Relaxed surfaces of TiSnO4 (Cmm2)

Miller indices refer to the conventional cell with roughly a = 6.6 Å, b = 6.6 Å, c = 3.1 Å. A slab's termination, or an adsorbate's site, needn't be the most stable one. Unless it was free, the lattice is the bulk crystal's, which may come from another functional.

A (010) slab (20 O, 5 Sn and 5 Ti atoms), relaxed in r2SCAN:
30
Lattice="3.0815 0 0 0 6.6048 0 0 0 30.5294" pbc="T T F"
O 1.459 0 7.369
Ti 2.897 0 8.401
O 3.031 2.029 8.396
O 3.031 4.576 8.396
Sn 1.49 3.302 8.732
O 1.582 0 9.848
O 1.547 3.302 10.716
Sn 1.571 0 11.868
O 0.029 1.36 11.953
Ti 0.021 3.302 12.005
O 0.029 5.245 11.953
O 1.557 3.302 13.193
O 1.57 0 13.993
Ti 2.923 0 15.265
O 0.012 1.969 15.265
Sn 1.552 3.302 15.265
O 0.012 4.636 15.265
O 1.57 0 16.537
O 1.557 3.302 17.337
Ti 0.021 3.302 18.524
O 0.029 1.36 18.576
O 0.029 5.245 18.576
Sn 1.571 0 18.661
O 1.547 3.302 19.814
O 1.582 0 20.682
Sn 1.49 3.302 21.798
Ti 2.897 0 22.128
O 3.031 2.029 22.133
O 3.031 4.576 22.133
O 1.459 0 23.16

A (110) slab (12 O, 3 Sn and 3 Ti atoms), relaxed in r2SCAN with the first 6 atoms held:
18
Lattice="3.0815 0 0 0 4.6906 0 0 0 28.2605" pbc="T T F"
O 1.547 3.842 12.04
Ti 2.953 0.041 12.922
O 1.547 0.93 13.804
O 0.003 3.35 14.315
Sn 1.542 2.406 15.268
O 0.003 1.462 16.22
O 1.539 4.091 7.357
Ti 0.003 4.613 8.267
O 1.538 1.078 9.043
O 3.081 3.405 9.667
Sn 1.539 2.359 10.58
O 3.08 1.433 11.539
O 1.542 3.869 16.754
Ti 2.97 0.074 17.619
O 1.541 1.005 18.468
O 0.001 3.509 19.091
Sn 1.541 2.379 19.971
O 0.001 1.787 21.051

A (100) slab (20 O, 5 Sn and 5 Ti atoms), relaxed in r2SCAN:
30
Lattice="3.0815 0 0 0 6.6622 0 0 0 30.5923" pbc="T T F"
O 3.072 0 7.297
Sn 1.531 0 8.496
O 1.532 2.139 8.603
O 1.532 4.523 8.603
Ti 3.074 3.331 8.843
O 3.071 0 10.008
O 3.074 3.331 10.668
Ti 2.977 0 11.897
O 1.535 1.273 11.961
O 1.535 5.389 11.961
Sn 1.532 3.331 12.057
O 3.074 3.331 13.342
O 3.076 0 13.941
Sn 1.534 0 15.296
O 1.536 2.091 15.296
Ti 2.932 3.331 15.296
O 1.536 4.571 15.296
O 3.076 0 16.651
O 3.074 3.331 17.25
Sn 1.532 3.331 18.536
O 1.535 1.273 18.632
O 1.535 5.389 18.632
Ti 2.977 0 18.695
O 3.074 3.331 19.925
O 3.071 0 20.585
Ti 3.074 3.331 21.749
O 1.532 2.139 21.989
O 1.532 4.523 21.989
Sn 1.531 0 22.096
O 3.072 0 23.296
